Relaxed structures from a DFT study of CHCHCHCHCHCH adsorbed on Ni(111)

They can include metastable forms and reference structures, such as a clean host or a free molecule. Learned potentials proposed many of the starting structures, and made any amorphous part.

A slab (C6H6Ni64, net moment 37.9 μB), relaxed in rev-vdW-DF2 with the first 32 atoms held:
76
Lattice="9.8909 0 0 -4.9455 8.5658 0 0 0 22.5" pbc="T T F"
Ni 0 0 6
Ni 2.473 0 6
Ni 4.946 0 6
Ni 7.418 0 6
Ni -1.236 2.141 6
Ni 1.236 2.141 6
Ni 3.709 2.141 6
Ni 6.182 2.141 6
Ni -2.473 4.283 6
Ni 0 4.283 6
Ni 2.473 4.283 6
Ni 4.946 4.283 6
Ni -3.709 6.424 6
Ni -1.236 6.424 6
Ni 1.236 6.424 6
Ni 3.709 6.424 6
Ni 0 1.428 8.019
Ni 2.473 1.428 8.019
Ni 4.946 1.428 8.019
Ni 7.418 1.428 8.019
Ni -1.236 3.569 8.019
Ni 1.236 3.569 8.019
Ni 3.709 3.569 8.019
Ni 6.182 3.569 8.019
Ni -2.473 5.71 8.019
Ni 0 5.71 8.019
Ni 2.473 5.71 8.019
Ni 4.946 5.71 8.019
Ni -3.709 7.852 8.019
Ni -1.236 7.852 8.019
Ni 1.236 7.852 8.019
Ni 3.709 7.852 8.019
Ni 1.244 0.716 10.018
Ni 3.72 0.708 10.029
Ni 6.178 0.7 10.03
Ni 8.665 0.706 10.007
Ni 4.949 2.849 10.018
Ni 0.01 2.872 10.032
Ni 2.476 2.872 10.045
Ni 7.427 2.853 10.018
Ni 3.706 4.99 10.036
Ni 6.195 4.994 10.021
Ni -2.452 7.126 10.036
Ni 0.017 7.126 10.045
Ni 2.475 7.124 10.037
Ni 4.945 7.123 10.033
Ni -1.215 5.003 10.057
Ni 1.236 5.003 10.074
Ni 2.45 0.01 12.007
Ni 7.463 0.047 11.994
Ni 1.241 2.103 12.012
Ni 3.727 2.127 12.016
Ni 6.188 2.137 12.016
Ni 8.649 2.106 11.995
Ni 4.987 4.254 12.007
Ni 7.401 4.256 12.014
Ni -3.701 6.416 12.013
Ni -4.931 8.559 12.013
Ni 4.932 0.027 12.069
Ni -0.032 4.208 12.141
Ni 2.518 4.237 12.117
Ni -1.267 6.43 12.119
Ni 3.767 6.422 12.066
Ni 1.301 6.514 12.191
C 2.452 5.739 13.466
C 0.064 7.115 13.48
H 3.293 6.274 13.988
H 0.116 8.102 14.013
C 0.692 3.992 14.057
C 2.044 4.526 14.088
C -0.559 4.711 14.063
C -0.78 6.146 14.093
H 0.612 2.972 14.455
H -1.398 4.127 14.461
H 2.732 4.03 14.787
H -1.56 6.489 14.787

A slab (C6H6Ni64, net moment 37.7 μB), relaxed in rev-vdW-DF2 with the first 32 atoms held:
76
Lattice="9.8909 0 0 -4.9455 8.5658 0 0 0 22.5" pbc="T T F"
Ni 0 0 6
Ni 2.473 0 6
Ni 4.946 0 6
Ni 7.418 0 6
Ni -1.236 2.141 6
Ni 1.236 2.141 6
Ni 3.709 2.141 6
Ni 6.182 2.141 6
Ni -2.473 4.283 6
Ni 0 4.283 6
Ni 2.473 4.283 6
Ni 4.946 4.283 6
Ni -3.709 6.424 6
Ni -1.236 6.424 6
Ni 1.236 6.424 6
Ni 3.709 6.424 6
Ni 0 1.428 8.019
Ni 2.473 1.428 8.019
Ni 4.946 1.428 8.019
Ni 7.418 1.428 8.019
Ni -1.236 3.569 8.019
Ni 1.236 3.569 8.019
Ni 3.709 3.569 8.019
Ni 6.182 3.569 8.019
Ni -2.473 5.71 8.019
Ni 0 5.71 8.019
Ni 2.473 5.71 8.019
Ni 4.946 5.71 8.019
Ni -3.709 7.852 8.019
Ni -1.236 7.852 8.019
Ni 1.236 7.852 8.019
Ni 3.709 7.852 8.019
Ni 1.247 0.712 10.024
Ni 6.174 0.705 10.036
Ni 8.661 0.713 10.009
Ni 4.93 2.845 10.045
Ni 0.006 2.856 10.034
Ni 2.473 2.851 10.04
Ni 7.414 2.854 10.019
Ni 1.228 4.998 10.031
Ni 3.697 4.986 10.03
Ni 6.181 4.994 10.024
Ni -0.001 7.129 10.028
Ni 2.486 7.135 10.007
Ni 4.962 7.131 10.017
Ni 3.716 0.716 10.061
Ni -1.23 4.998 10.057
Ni -2.448 7.139 10.081
Ni 7.455 0.01 12.007
Ni 6.162 2.136 12.025
Ni 8.597 2.113 11.996
Ni 2.477 4.342 12.028
Ni 4.943 4.283 12.024
Ni 7.374 4.26 12.011
Ni 3.742 6.432 12.012
Ni 6.182 6.413 12.032
Ni 1.314 6.488 12.037
Ni 4.928 8.531 12.001
Ni 2.452 0.002 12.08
Ni 1.165 2.093 12.062
Ni 3.717 2.162 12.144
Ni -0.037 4.239 12.088
Ni 0.017 8.548 12.077
Ni -1.243 6.393 12.186
C 2.498 1.704 13.526
C 0.191 6.979 13.467
C 1.201 3.909 13.773
H 2.105 4.574 13.876
C 1.412 2.479 14.034
H 0.159 7.948 14.028
H 2.651 0.749 14.083
C -0.09 4.497 14.09
C -0.462 5.897 14.135
H -0.788 3.828 14.608
H 0.716 2.008 14.744
H -1.218 6.14 14.898

A slab (C6H6Ni64, net moment 37.3 μB), relaxed in rev-vdW-DF2 with the first 32 atoms held:
76
Lattice="9.8909 0 0 -4.9455 8.5658 0 0 0 22.5" pbc="T T F"
Ni 0 0 6
Ni 2.473 0 6
Ni 4.946 0 6
Ni 7.418 0 6
Ni -1.236 2.141 6
Ni 1.236 2.141 6
Ni 3.709 2.141 6
Ni 6.182 2.141 6
Ni -2.473 4.283 6
Ni 0 4.283 6
Ni 2.473 4.283 6
Ni 4.946 4.283 6
Ni -3.709 6.424 6
Ni -1.236 6.424 6
Ni 1.236 6.424 6
Ni 3.709 6.424 6
Ni 0 1.428 8.019
Ni 2.473 1.428 8.019
Ni 4.946 1.428 8.019
Ni 7.418 1.428 8.019
Ni -1.236 3.569 8.019
Ni 1.236 3.569 8.019
Ni 3.709 3.569 8.019
Ni 6.182 3.569 8.019
Ni -2.473 5.71 8.019
Ni 0 5.71 8.019
Ni 2.473 5.71 8.019
Ni 4.946 5.71 8.019
Ni -3.709 7.852 8.019
Ni -1.236 7.852 8.019
Ni 1.236 7.852 8.019
Ni 3.709 7.852 8.019
Ni 1.254 0.712 10.023
Ni 3.716 0.707 10.021
Ni 6.186 0.709 10.018
Ni 8.664 0.707 10.017
Ni 0.014 2.861 10.033
Ni 2.482 2.868 10.029
Ni 4.948 2.871 10.044
Ni 7.426 2.85 10.019
Ni -1.222 4.994 10.031
Ni 3.707 5.005 10.036
Ni 6.178 4.99 10.041
Ni 0.015 7.124 10.049
Ni 2.469 7.124 10.049
Ni 4.957 7.135 10.025
Ni 1.242 4.996 10.063
Ni -2.463 7.114 10.059
Ni 4.952 0.022 12.012
Ni 7.434 0.047 12.005
Ni 0.031 0.053 12.016
Ni -1.227 2.128 12.019
Ni 1.249 2.131 12.016
Ni 3.712 2.102 12.008
Ni 6.192 2.13 12.02
Ni 7.417 4.236 11.996
Ni -2.449 8.55 12.023
Ni -0.022 4.231 12.125
Ni 4.932 4.234 12.125
Ni 2.466 4.251 12.085
Ni -3.684 6.427 12.082
Ni -1.201 6.388 12.104
Ni 3.767 6.532 12.065
Ni 1.293 6.484 12.152
C 4.87 5.724 13.421
C -0.449 5.328 13.592
C 2.653 4.675 14.007
C 4.114 4.654 14.016
C 1.995 5.989 14.029
H 5.755 6.094 14.006
C 0.58 6.199 14.099
H -1.312 5.145 14.257
H 2.606 6.806 14.431
H 2.141 3.862 14.538
H 4.596 3.968 14.727
H 0.259 7.059 14.703

A slab (C6H6Ni64, net moment 37.6 μB), relaxed in rev-vdW-DF2 with the first 32 atoms held:
76
Lattice="9.8909 0 0 -4.9455 8.5658 0 0 0 22.5" pbc="T T F"
Ni 0 0 6
Ni 2.473 0 6
Ni 4.946 0 6
Ni 7.418 0 6
Ni -1.236 2.141 6
Ni 1.236 2.141 6
Ni 3.709 2.141 6
Ni 6.182 2.141 6
Ni -2.473 4.283 6
Ni 0 4.283 6
Ni 2.473 4.283 6
Ni 4.946 4.283 6
Ni -3.709 6.424 6
Ni -1.236 6.424 6
Ni 1.236 6.424 6
Ni 3.709 6.424 6
Ni 0 1.428 8.019
Ni 2.473 1.428 8.019
Ni 4.946 1.428 8.019
Ni 7.418 1.428 8.019
Ni -1.236 3.569 8.019
Ni 1.236 3.569 8.019
Ni 3.709 3.569 8.019
Ni 6.182 3.569 8.019
Ni -2.473 5.71 8.019
Ni 0 5.71 8.019
Ni 2.473 5.71 8.019
Ni 4.946 5.71 8.019
Ni -3.709 7.852 8.019
Ni -1.236 7.852 8.019
Ni 1.236 7.852 8.019
Ni 3.709 7.852 8.019
Ni 1.249 0.709 10.026
Ni 3.726 0.704 10.039
Ni 6.182 0.706 10.033
Ni 8.658 0.702 10.031
Ni 4.957 2.849 10.032
Ni 7.413 2.846 10.037
Ni 0.01 2.851 10.014
Ni 2.488 2.866 10.043
Ni -1.233 4.996 10.019
Ni 1.249 4.994 10.026
Ni 3.713 4.998 10.041
Ni 6.17 4.982 10.04
Ni -2.468 7.129 10.023
Ni 0.016 7.133 10.05
Ni 2.478 7.14 10.042
Ni 4.944 7.126 10.035
Ni 1.227 2.117 12.014
Ni 3.684 2.098 12.017
Ni -1.19 2.152 12.008
Ni -2.446 4.302 12.009
Ni -0.022 4.265 12.003
Ni -3.7 6.423 12.016
Ni -1.239 6.417 12.028
Ni -2.47 8.537 12.021
Ni -4.919 8.561 12.026
Ni 7.456 0.04 12.073
Ni 6.238 2.163 12.106
Ni 2.443 4.253 12.109
Ni 4.95 4.274 12.091
Ni 1.22 6.395 12.059
Ni 3.726 6.476 12.101
Ni 0.017 8.519 12.136
C 6.086 0.658 13.514
C 2.612 5.768 13.461
H 3.711 2.021 13.836
C 4.643 2.67 13.833
H 6.866 0.056 14.043
C 4.408 4.074 14.01
H 1.725 6.265 13.952
C 5.87 1.949 14.089
C 3.005 4.541 14.059
H 5.179 4.697 14.487
H 6.588 2.368 14.806
H 2.335 4.042 14.777

A slab (C6H6Ni64, net moment 36.8 μB), relaxed in rev-vdW-DF2 with the first 32 atoms held:
76
Lattice="9.8909 0 0 -4.9455 8.5658 0 0 0 22.5" pbc="T T F"
Ni 0 0 6
Ni 2.473 0 6
Ni 4.946 0 6
Ni 7.418 0 6
Ni -1.236 2.141 6
Ni 1.236 2.141 6
Ni 3.709 2.141 6
Ni 6.182 2.141 6
Ni -2.473 4.283 6
Ni 0 4.283 6
Ni 2.473 4.283 6
Ni 4.946 4.283 6
Ni -3.709 6.424 6
Ni -1.236 6.424 6
Ni 1.236 6.424 6
Ni 3.709 6.424 6
Ni 0 1.428 8.019
Ni 2.473 1.428 8.019
Ni 4.946 1.428 8.019
Ni 7.418 1.428 8.019
Ni -1.236 3.569 8.019
Ni 1.236 3.569 8.019
Ni 3.709 3.569 8.019
Ni 6.182 3.569 8.019
Ni -2.473 5.71 8.019
Ni 0 5.71 8.019
Ni 2.473 5.71 8.019
Ni 4.946 5.71 8.019
Ni -3.709 7.852 8.019
Ni -1.236 7.852 8.019
Ni 1.236 7.852 8.019
Ni 3.709 7.852 8.019
Ni 1.241 0.711 10.018
Ni 3.72 0.715 10.028
Ni 6.185 0.723 10.048
Ni 8.659 0.708 10.018
Ni 7.413 2.848 10.046
Ni 0.007 2.856 10.016
Ni 2.491 2.851 10.034
Ni -1.225 4.997 10.024
Ni 1.251 5.001 10.023
Ni 3.729 4.987 10.028
Ni 6.195 4.978 10.034
Ni -2.474 7.125 10.04
Ni 2.477 7.136 10.02
Ni 4.966 7.119 10.044
Ni 4.953 2.849 10.061
Ni -0.008 7.146 10.055
Ni 2.439 0.002 11.995
Ni -1.175 2.113 12.007
Ni 1.239 2.137 12.02
Ni 0.072 4.265 12.019
Ni 2.479 4.278 12.016
Ni 1.244 6.434 12.022
Ni 3.683 6.427 12.007
Ni 2.506 8.542 12.014
Ni 4.948 8.559 12.02
Ni 4.939 0.027 12.1
Ni 3.664 2.125 12.123
Ni 6.274 2.141 12.146
Ni -2.341 4.258 12.063
Ni 4.921 4.271 12.084
Ni -1.214 6.426 12.079
Ni 6.143 6.416 12.123
C -2.491 5.611 13.42
C 4.396 1.198 13.587
C 6.2 2.974 14.025
C 5.388 4.198 14
C 6.092 5.478 14.007
H -1.74 6.197 14.014
C 5.673 1.644 14.087
H 3.805 0.546 14.256
H 7.212 3.096 14.429
H 4.428 4.158 14.532
H 6.259 0.931 14.686
H 5.73 6.236 14.717
